Mo5Ga2C3 (R-3m)

This crystal was derived from V5Ga2C3 (R-3m; itself a constructed crystal) by replacing V by Mo.

Structure relaxed by r2SCAN in the program VASP. Relaxed separately: the machine-learned potential PET-OMat-S and SG4 (VASP).

Computing times, on virtual CPUs of a shared AMD EPYC server
Method | k-points | One run
r2SCAN (VASP) | 11×11×11 | 3.3 min on 12 CPUs
SG4 (VASP) | 11×11×11 | 2.2 min on 8 CPUs
PET-OMat-S | n/a | under 1 s on 1 CPU
One run is the wall time to compute the 10-atom cell from scratch, at fixed geometry with those k-points, plus any analysis of its bands, orbitals and charges, which differs between methods.

The formation energy's elemental references include diamond-cubic C. SG4 is a GGA for solids, built on the semiclassical atom's expansion to fourth order. The density of states is a broadened average over interpolated bands, and can be 20% or more from the value at the Fermi level itself.

Trigonal, R-3m (No. 166, hexagonal axes), with a = 3.065 Å, c = 46.963 Å
C 3b (0, 0, 1/2), 6c (0, 0, 0.3610)
Mo 3a (0, 0, 0), 6c (0, 0, 0.1914), 6c (0, 0, 0.2818)
Ga 6c (0, 0, 0.0972)

Method | Formation energy (eV/atom) | Volume per atom (Å³) | Bulk modulus (GPa) | Density of states at E_F (states/eV per atom)
r2SCAN | −0.100 | 12.74 | n/a | 0.61
PET-OMat-S | −0.112 | 12.85 | 192 | n/a
SG4 | n/a | 12.47 | n/a | 0.62

It has no band gap in r2SCAN, and the states at the Fermi level are mainly Mo d.

At 0 K, PET-OMat-S finds no imaginary vibration in a supercell of 40 atoms.